Relaxed crystal structures

Cs2Zn3SnP4 (Ibam), relaxed in r2SCAN+rVV10:
{"group": "Ibam", "cell": {"a": 5.818, "b": 11.526, "c": 14.879}, "sites": [["Cs", "8j", 0.2452, 0.1244, 0], ["Zn", "4a", 0, 0, 0.25], ["Zn", "8g", 0, 0.24, 0.25], ["Sn", "4b", 0.5, 0, 0.25], ["P", "16k", 0.248, 0.3723, 0.1521]]}
